Relaxed point defects in Ba2PdCu (Pmmn)

Each is one defect in a periodic cell, named by the atoms that it adds and removes. Nearby atoms may have rearranged, and its site needn't be the most stable one. Unless it was free, the lattice is the bulk crystal's, which may come from another functional.

One Cu vacancy (Ba24Cu11Pd12), relaxed in r2SCAN:
47
Lattice="4.5356 -9.2252 0 9.0711 9.2252 0 22.6778 13.8378 12.1434" pbc="T T T"
Ba 6.812 -2.261 1.286
Ba 11.333 -2.35 1.28
Ba 6.797 2.305 1.328
Ba 11.339 6.916 1.258
Ba 11.453 2.303 1.374
Ba 15.774 2.313 1.372
Pd 13.602 -0.219 2.134
Pd 13.617 4.834 2.134
Pd 9.044 -4.618 2.332
Pd 9.096 0.005 2.326
Pd 9.09 4.569 2.319
Pd 13.589 9.269 2.32
Cu 13.619 -2.368 3.65
Cu 13.594 6.985 3.645
Cu 9.123 2.299 3.66
Cu 18.09 2.32 3.67
Cu 18.142 6.921 3.65
Ba 11.353 -0.059 4.594
Ba 15.851 -0.032 4.604
Ba 11.36 4.646 4.606
Ba 20.407 4.596 4.63
Ba 15.851 4.68 4.602
Ba 15.881 9.242 4.638
Ba 18.117 2.315 7.501
Ba 18.15 6.918 7.527
Ba 22.681 6.909 7.533
Ba 18.174 11.53 7.518
Ba 22.669 16.149 7.533
Ba 22.669 11.514 7.636
Cu 20.411 4.608 8.514
Cu 20.403 9.206 8.542
Cu 24.942 9.214 8.508
Cu 20.405 13.837 8.514
Cu 24.946 13.848 8.501
Cu 24.953 18.456 8.485
Pd 24.949 11.536 9.832
Pd 29.486 11.539 9.813
Pd 24.943 16.156 9.834
Pd 24.946 6.92 9.856
Pd 20.397 11.519 9.862
Pd 29.482 16.132 9.855
Ba 27.229 9.251 10.826
Ba 22.673 13.837 10.846
Ba 22.692 9.181 10.882
Ba 27.2 13.862 10.857
Ba 31.763 13.856 10.865
Ba 27.182 18.433 10.865
